Relaxed point defects in Ag2In2Se3S (C2)

Each is one defect in a periodic cell, named by the atoms that it adds and removes. Nearby atoms may have rearranged, and its site needn't be the most stable one. Unless it was free, the lattice is the bulk crystal's, which may come from another functional.

Pd in place of one In atom (Ag12In11PdS6Se18, charge -2, atomic moments summing to 0.8 μB), loosely relaxed in r2SCAN+rVV10:
48
Lattice="-6.5161 -9.1972 0.0304 6.5161 -9.1972 -0.0304 -5.4501 0 10.6156" pbc="T T T"
Se 0.095 -13.725 0.048
Se 0.008 -7.69 0.001
Ag -1.917 -12.356 0.975
Ag 4.599 -9.298 1.052
Ag -1.976 -6.259 1.056
Se 2.52 -10.862 1.218
Se 2.523 -4.734 1.282
Se -4.092 -7.679 1.364
Pd 0.417 -15.404 1.883
In 0.623 -9.278 1.974
In 0.644 -3.1 2.006
S -1.385 -4.392 2.635
S -1.324 -16.739 2.709
S -1.354 -10.611 2.685
In -3.362 -9.213 3.229
In -3.315 -15.479 3.326
In -3.467 -3.152 3.336
Se -5.311 -4.83 3.845
Se 1.206 -7.8 4.029
Se -5.207 -10.866 4.088
Ag -0.679 -12.366 4.347
Ag -7.339 -9.343 4.332
Ag -0.826 -6.177 4.28
Se -2.723 -13.843 5.3
Se -2.76 -7.681 5.291
Se -2.772 -1.596 5.329
Ag -4.742 -6.086 6.125
Ag -4.681 -12.366 6.319
Ag 1.817 -9.227 6.273
Se -0.22 -10.856 6.57
Se -6.732 -7.785 6.562
Se -0.217 -4.767 6.571
In -2.097 -15.37 7.298
In -2.051 -9.153 7.283
In -2.089 -3.136 7.294
S -4.06 -10.514 7.903
S -4.096 -4.485 7.947
S -4.087 -16.699 7.994
In -6.071 -9.222 8.615
In -6.069 -3.112 8.654
In -6.017 -15.272 8.763
Se -7.951 -10.848 9.354
Se -1.373 -7.788 9.378
Se -7.948 -4.734 9.393
Ag -3.504 -12.307 9.518
Ag -3.45 -6.211 9.649
Ag -9.881 -9.149 9.818
Se -5.395 -1.548 10.608

Pd in place of one In atom (Ag12In11PdS6Se18, atomic moments summing to 2.4 μB), relaxed in r2SCAN+rVV10:
48
Lattice="-6.5161 -9.1972 0.0304 6.5161 -9.1972 -0.0304 -5.4501 0 10.6156" pbc="T T T"
Se 0.002 -7.695 0.004
Se 0.011 -1.539 0.01
Se 0.052 -13.863 0.077
Ag -1.908 -12.357 0.936
Ag 4.552 -9.261 1.046
Ag -1.969 -6.251 0.99
Se 2.524 -10.87 1.248
Se 2.519 -4.72 1.232
Se -4.093 -7.693 1.319
Pd 0.58 -15.379 1.991
In 0.631 -9.263 1.991
In 0.631 -3.115 1.987
S -1.283 -16.662 2.621
S -1.365 -4.458 2.647
S -1.368 -10.599 2.655
In -3.315 -15.394 3.295
In -3.353 -9.209 3.286
In -3.385 -3.153 3.342
Se -5.246 -10.826 4.044
Se 1.283 -7.78 4.018
Se -5.271 -4.782 3.991
Ag -0.727 -12.349 4.341
Ag -7.324 -9.238 4.296
Ag -0.8 -6.21 4.338
Se -2.734 -13.826 5.293
Se -2.756 -7.691 5.32
Se -2.729 -1.557 5.294
Ag -4.708 -12.317 6.243
Ag -4.724 -6.135 6.248
Ag 1.844 -9.234 6.263
Se -0.198 -10.849 6.55
Se -6.737 -7.794 6.563
Se -0.216 -4.738 6.577
In -2.102 -15.364 7.283
In -2.093 -9.241 7.291
In -2.09 -3.1 7.283
S -4.085 -16.71 7.989
S -4.091 -10.595 7.958
S -4.086 -4.446 7.956
In -6.075 -9.235 8.621
In -6.073 -3.09 8.644
In -6.075 -15.353 8.691
Se -7.962 -10.847 9.377
Se -1.428 -7.823 9.363
Se -7.95 -4.723 9.371
Ag -3.528 -12.364 9.627
Ag -3.467 -6.213 9.618
Ag -9.953 -9.198 9.763

Pd in place of one In atom (Ag12In11PdS6Se18, charge +2, atomic moments summing to 2.3 μB), relaxed in r2SCAN+rVV10:
48
Lattice="-6.5161 -9.1972 0.0304 6.5161 -9.1972 -0.0304 -5.4501 0 10.6156" pbc="T T T"
Se -0.006 -7.704 0.01
Se 0.067 -13.871 0.151
Ag -1.893 -12.334 0.893
Ag 4.582 -9.244 0.978
Ag -1.968 -6.249 0.957
Se 2.547 -4.71 1.224
Se 2.541 -10.837 1.273
Se -4.094 -7.67 1.365
Pd 0.55 -15.393 2.027
In 0.611 -9.261 2.017
In 0.607 -3.142 1.981
S -1.281 -16.709 2.622
S -1.381 -10.625 2.668
S -1.372 -4.52 2.666
In -3.328 -15.417 3.289
In -3.363 -9.242 3.315
In -3.354 -3.144 3.339
Se -5.313 -4.768 3.943
Se -5.294 -10.824 4.035
Se 1.261 -7.766 4.034
Ag -0.721 -12.32 4.399
Ag -7.338 -9.214 4.365
Ag -0.784 -6.171 4.433
Se -2.73 -13.831 5.275
Se -2.749 -7.694 5.325
Se -2.734 -1.575 5.316
Ag -4.713 -12.303 6.187
Ag 1.865 -9.215 6.238
Ag -4.723 -6.13 6.164
Se -0.176 -10.826 6.556
Se -6.726 -7.78 6.57
Se -0.181 -4.728 6.648
In -2.122 -15.368 7.278
In -2.113 -9.269 7.306
In -2.098 -3.115 7.311
S -4.109 -4.491 7.913
S -4.078 -16.749 8.016
S -4.09 -10.654 7.969
In -6.056 -9.253 8.613
In -6.083 -3.115 8.63
In -6.055 -15.392 8.731
Se -7.973 -10.825 9.392
Se -1.474 -7.803 9.377
Se -7.983 -4.723 9.368
Ag -3.522 -12.34 9.718
Ag -3.504 -6.179 9.654
Ag -9.959 -9.177 9.831
Se -5.429 -1.56 10.614
